Relaxed structures: Pmc21 AlInN2(010) [wurtzite (10-10)] on Fddd BaAu2P4(001)

5 cells of AlInN2(010) on 3 of BaAu2P4(001), with [001] along [110]; the film is strained by +3.1% and −4.4% in the plane and +0.7% along its normal. The learned potential PET-MAD placed the film on the substrate, for up to three pairs of terminations. DFT then relaxed up to 6 Å on each side of the interface, with the rest of the substrate held and the rest of the film rigid, and the same atoms of each slab alone.

The interface (40 Al, 30 Au, 15 Ba, 40 In, 80 N and 60 P atoms), relaxed in r2SCAN+rVV10:
265
Lattice="5.5135 0 0 -0.5301 15.772 0 0 0 64" pbc="T T F"
Au 1.675 5.246 7.668
Au 3.336 10.503 7.668
Au -0.517 15.761 7.668
P 5.386 2.303 7.872
P 1.831 2.925 7.85
P 1.534 7.561 7.872
P 3.492 8.183 7.85
P 3.195 12.818 7.872
P -0.36 13.44 7.85
Ba 4.431 5.254 9.462
Ba 0.578 10.511 9.462
Ba 2.239 15.769 9.462
P 0.238 1.708 11.215
P 1.428 3.551 11.216
P 1.899 6.966 11.215
P 3.09 8.809 11.216
P 3.561 12.223 11.215
P 4.751 14.066 11.216
Au 3.59 2.629 11.365
Au -0.262 7.886 11.365
Au 1.399 13.144 11.365
Au 2.757 0 13.071
Au 4.418 5.257 13.071
Au 0.566 10.515 13.071
P 0.591 0.924 13.252
P 1.07 4.333 13.252
P 2.252 6.182 13.252
P 2.731 9.591 13.252
P 3.913 11.439 13.252
P 4.393 14.848 13.252
Ba 3.587 2.629 14.963
Ba -0.265 7.886 14.963
Ba 1.396 13.143 14.963
P 1.059 0.285 16.675
P 0.602 4.972 16.675
P 2.72 5.542 16.675
P 2.263 10.23 16.675
P 4.381 10.8 16.675
P 3.924 15.487 16.675
Au 0.831 2.629 16.855
Au 2.492 7.886 16.855
Au 4.153 13.143 16.855
Au 3.587 2.629 18.537
Au -0.265 7.886 18.537
Au 1.396 13.143 18.537
P 3.816 0.285 18.718
P 3.359 4.972 18.718
P -0.036 5.542 18.718
P 5.02 10.23 18.718
P 1.625 10.8 18.718
P 1.167 15.487 18.718
Ba 0.831 2.629 20.429
Ba 2.492 7.886 20.429
Ba 4.153 13.143 20.429
P 3.348 0.924 22.14
P 3.827 4.333 22.14
P 5.009 6.182 22.14
P -0.025 9.591 22.14
P 1.156 11.439 22.14
P 1.636 14.848 22.14
Au 0 0 22.321
Au 1.661 5.257 22.321
Au 3.322 10.515 22.321
Au 0.831 2.629 24.002
Au 2.492 7.886 24.002
Au 4.153 13.143 24.002
P 2.996 1.705 24.183
P 4.178 3.553 24.183
P 4.657 6.962 24.183
P 0.326 8.81 24.183
P 0.805 12.219 24.183
P 1.987 14.067 24.183
Ba 0 0 25.894
Ba 1.661 5.257 25.894
Ba 3.322 10.515 25.894
P 2.528 2.344 27.606
P 4.647 2.914 27.606
P 4.189 7.601 27.606
P 0.794 8.171 27.606
P 0.337 12.858 27.606
P 2.455 13.428 27.606
Au 2.757 0 27.786
Au 4.418 5.257 27.786
Au 0.565 10.515 27.786
Au 0.021 0.067 29.403
Au 1.709 5.175 29.469
P 1.537 7.487 29.549
Au 3.281 10.506 29.535
P 3.068 12.842 29.646
P -0.369 13.507 29.58
P 5.296 2.39 29.673
P 1.93 2.852 29.672
P 3.601 8.18 29.67
Ba 2.929 -0.001 31.248
P 0.591 7.974 31.498
Ba 4.398 5.292 31.616
Au 0.059 13.707 31.926
Ba 4.789 10.783 32.548
P 2.18 8.829 32.672
Au 3.467 2.505 33.026
P 1.358 3.498 32.994
P 2.294 12.987 33.23
P 0.05 1.665 33.551
P 4.107 14.368 33.645
Au 4.036 7.855 33.651
In 1.736 7.949 35.219
In 1.683 11.101 35.24
N 5.399 1.639 35.322
In 1.723 4.764 35.267
N 5.111 4.809 35.341
N 5.026 11.089 35.256
In 1.508 14.135 35.319
N 4.779 14.239 35.252
In 2.091 1.658 35.364
N 5.141 7.919 35.43
Al 4.785 0.042 36.215
Al 4.682 3.288 36.234
Al 4.548 6.317 36.227
Al 4.515 9.533 36.207
Al 4.368 12.565 36.215
N 2.89 0.012 36.371
N 2.626 6.354 36.363
N 2.605 9.545 36.384
N 2.805 3.249 36.466
N 2.508 12.651 36.501
N 0.127 0.033 37.87
N 0.029 3.177 37.921
N -0.107 6.351 37.937
N -0.171 9.526 37.917
N -0.268 12.681 37.891
Al 2.016 0.031 38.094
Al 1.915 3.207 38.117
Al 1.786 6.357 38.067
Al 1.723 9.512 38.068
Al 1.619 12.641 38.122
N 2.526 1.616 38.979
N 2.416 4.797 38.991
N 2.318 7.943 38.97
In 4.507 7.921 39.041
N 2.226 11.086 39.009
In 4.412 11.066 39.044
In 4.294 14.202 39.042
N 2.108 14.259 38.99
In 4.716 1.594 39.05
In 4.606 4.753 39.052
In 1.958 1.603 41.062
N 5.279 1.622 41.13
In 1.852 4.757 41.062
N 5.173 4.776 41.13
In 1.746 7.912 41.062
N 5.067 7.931 41.13
In 1.64 11.066 41.062
N 4.961 11.085 41.13
In 1.534 14.221 41.062
N 4.855 14.239 41.13
Al 4.772 0.035 42.032
Al 4.667 3.189 42.032
Al 4.561 6.344 42.032
Al 4.455 9.498 42.032
Al 4.349 12.652 42.032
N 2.874 0.052 42.201
N 2.768 3.206 42.201
N 2.662 6.361 42.201
N 2.556 9.515 42.201
N 2.45 12.669 42.201
N 0.118 0.05 43.71
N 0.012 3.204 43.71
N -0.094 6.359 43.71
N -0.2 9.513 43.71
N -0.306 12.668 43.71
Al 2.016 0.035 43.88
Al 1.91 3.189 43.88
Al 1.804 6.343 43.88
Al 1.698 9.498 43.88
Al 1.592 12.652 43.88
N 2.522 1.622 44.782
N 2.416 4.776 44.782
N 2.31 7.931 44.782
N 2.204 11.085 44.782
N 2.098 14.24 44.782
In 4.715 1.601 44.851
In 4.609 4.755 44.851
In 4.503 7.91 44.851
In 4.397 11.064 44.851
In 4.291 14.218 44.851
In 1.958 1.603 46.867
N 5.279 1.622 46.935
In 1.852 4.757 46.867
N 5.173 4.776 46.935
In 1.746 7.912 46.867
N 5.067 7.931 46.935
In 1.64 11.066 46.867
N 4.961 11.085 46.935
In 1.534 14.221 46.867
N 4.855 14.239 46.935
Al 4.772 0.035 47.837
Al 4.667 3.189 47.837
Al 4.561 6.344 47.837
Al 4.455 9.498 47.837
Al 4.349 12.652 47.837
N 2.874 0.052 48.006
N 2.768 3.206 48.006
N 2.662 6.361 48.006
N 2.556 9.515 48.006
N 2.45 12.669 48.006
N 0.118 0.05 49.515
N 0.012 3.204 49.515
N -0.094 6.359 49.515
N -0.2 9.513 49.515
N -0.306 12.668 49.515
Al 2.016 0.035 49.685
Al 1.91 3.189 49.685
Al 1.804 6.343 49.685
Al 1.698 9.498 49.685
Al 1.592 12.652 49.685
N 2.522 1.622 50.587
N 2.416 4.776 50.587
N 2.31 7.931 50.587
N 2.204 11.085 50.587
N 2.098 14.24 50.587
In 4.715 1.601 50.656
In 4.609 4.755 50.656
In 4.503 7.91 50.656
In 4.397 11.064 50.656
In 4.291 14.218 50.656
In 1.976 1.598 52.678
N 5.294 1.627 52.725
In 1.87 4.752 52.678
N 5.188 4.781 52.725
In 1.764 7.907 52.678
N 5.082 7.935 52.725
In 1.658 11.061 52.678
N 4.976 11.09 52.725
In 1.552 14.215 52.678
N 4.87 14.244 52.725
Al 4.768 0.035 53.581
Al 4.662 3.189 53.581
Al 4.556 6.344 53.581
Al 4.45 9.498 53.581
Al 4.344 12.652 53.581
N 2.881 0.044 53.818
N 2.775 3.198 53.818
N 2.668 6.353 53.818
N 2.562 9.507 53.818
N 2.457 12.662 53.818
N 0.103 0.039 55.31
N -0.003 3.194 55.31
N -0.109 6.348 55.31
N -0.215 9.503 55.31
N -0.321 12.657 55.31
Al 1.997 0.028 55.571
Al 1.89 3.182 55.571
Al 1.784 6.336 55.571
Al 1.678 9.491 55.571
Al 1.572 12.645 55.571
In 4.486 1.585 56.195
In 4.38 4.74 56.195
In 4.274 7.894 56.195
In 4.168 11.048 56.195
In 4.062 14.203 56.195
N 2.463 1.619 56.396
N 2.357 4.773 56.396
N 2.251 7.927 56.396
N 2.145 11.082 56.396
N 2.039 14.236 56.396

The strained slab of Pmc21 AlInN2(010) [wurtzite (10-10)] alone (40 Al, 40 In and 80 N atoms), relaxed in r2SCAN+rVV10:
160
Lattice="5.5135 0 0 -0.5301 15.772 0 0 0 34.56" pbc="T T F"
N 5.253 1.607 6.742
N 5.147 4.762 6.742
N 5.04 7.916 6.742
N 4.934 11.071 6.742
N 4.829 14.225 6.742
In 1.772 1.571 6.914
In 1.666 4.726 6.915
In 1.56 7.88 6.915
In 1.454 11.034 6.914
In 1.348 14.189 6.915
Al 4.785 0.015 7.56
Al 4.679 3.17 7.56
Al 4.573 6.324 7.56
Al 4.467 9.479 7.56
Al 4.361 12.633 7.56
N 2.888 0.027 7.821
N 2.782 3.181 7.821
N 2.676 6.336 7.821
N 2.57 9.49 7.821
N 2.464 12.645 7.821
N 0.146 0.029 9.32
N 0.04 3.183 9.32
N -0.066 6.337 9.32
N -0.172 9.492 9.32
N -0.278 12.646 9.32
Al 2.031 0.022 9.544
Al 1.925 3.176 9.544
Al 1.819 6.33 9.544
Al 1.713 9.485 9.544
Al 1.607 12.639 9.544
N 2.557 1.614 10.409
N 2.451 4.768 10.409
N 2.345 7.923 10.409
N 2.239 11.077 10.409
N 2.133 14.231 10.409
In 4.752 1.582 10.453
In 4.646 4.736 10.453
In 4.54 7.891 10.453
In 4.434 11.045 10.453
In 4.328 14.199 10.453
In 1.98 1.587 12.483
In 1.874 4.742 12.483
In 1.768 7.896 12.483
In 1.662 11.051 12.483
In 1.556 14.205 12.483
N 5.302 1.606 12.551
N 5.196 4.761 12.551
N 5.09 7.915 12.551
N 4.984 11.069 12.551
N 4.878 14.224 12.551
Al 4.795 0.019 13.453
Al 4.689 3.174 13.453
Al 4.583 6.328 13.453
Al 4.477 9.482 13.453
Al 4.371 12.637 13.453
N 2.896 0.036 13.622
N 2.79 3.191 13.622
N 2.684 6.345 13.622
N 2.578 9.499 13.622
N 2.472 12.654 13.622
N 0.141 0.034 15.131
N 0.035 3.189 15.131
N -0.071 6.343 15.131
N -0.177 9.498 15.131
N -0.284 12.652 15.131
Al 2.038 0.019 15.301
Al 1.932 3.173 15.301
Al 1.826 6.328 15.301
Al 1.72 9.482 15.301
Al 1.614 12.637 15.301
N 2.545 1.606 16.203
N 2.439 4.761 16.203
N 2.333 7.915 16.203
N 2.227 11.07 16.203
N 2.12 14.224 16.203
In 4.738 1.585 16.273
In 4.632 4.74 16.273
In 4.526 7.894 16.273
In 4.42 11.048 16.273
In 4.314 14.203 16.273
In 1.98 1.587 18.288
In 1.874 4.742 18.288
In 1.768 7.896 18.288
In 1.662 11.051 18.288
In 1.556 14.205 18.288
N 5.302 1.606 18.356
N 5.196 4.761 18.356
N 5.09 7.915 18.356
N 4.984 11.069 18.356
N 4.878 14.224 18.356
Al 4.795 0.019 19.258
Al 4.689 3.174 19.258
Al 4.583 6.328 19.258
Al 4.477 9.482 19.258
Al 4.371 12.637 19.258
N 2.896 0.036 19.427
N 2.79 3.191 19.427
N 2.684 6.345 19.427
N 2.578 9.499 19.427
N 2.472 12.654 19.427
N 0.141 0.034 20.936
N 0.035 3.189 20.936
N -0.071 6.343 20.936
N -0.177 9.498 20.936
N -0.284 12.652 20.936
Al 2.038 0.019 21.106
Al 1.932 3.173 21.106
Al 1.826 6.328 21.106
Al 1.72 9.482 21.106
Al 1.614 12.637 21.106
N 2.545 1.606 22.008
N 2.439 4.761 22.008
N 2.333 7.915 22.008
N 2.227 11.07 22.008
N 2.12 14.224 22.008
In 4.738 1.585 22.077
In 4.632 4.74 22.077
In 4.526 7.894 22.077
In 4.42 11.048 22.077
In 4.314 14.203 22.077
In 1.998 1.582 24.099
N 5.317 1.611 24.146
In 1.892 4.737 24.099
N 5.211 4.765 24.146
In 1.786 7.891 24.099
N 5.105 7.92 24.146
In 1.68 11.045 24.099
N 4.999 11.074 24.146
In 1.574 14.2 24.099
N 4.893 14.229 24.146
Al 4.79 0.019 25.002
Al 4.684 3.174 25.002
Al 4.578 6.328 25.002
Al 4.472 9.482 25.002
Al 4.366 12.637 25.002
N 2.903 0.028 25.239
N 2.797 3.183 25.239
N 2.691 6.337 25.239
N 2.585 9.492 25.239
N 2.479 12.646 25.239
N 0.125 0.024 26.732
N 0.019 3.178 26.732
N -0.087 6.333 26.732
N -0.193 9.487 26.732
N -0.299 12.641 26.732
Al 2.019 0.012 26.991
Al 1.913 3.166 26.991
Al 1.807 6.321 26.991
Al 1.701 9.475 26.991
Al 1.595 12.63 26.991
In 4.508 1.57 27.616
In 4.402 4.724 27.616
In 4.296 7.878 27.616
In 4.19 11.033 27.616
In 4.084 14.187 27.616
N 2.485 1.603 27.817
N 2.379 4.757 27.817
N 2.273 7.912 27.817
N 2.167 11.066 27.817
N 2.061 14.22 27.817
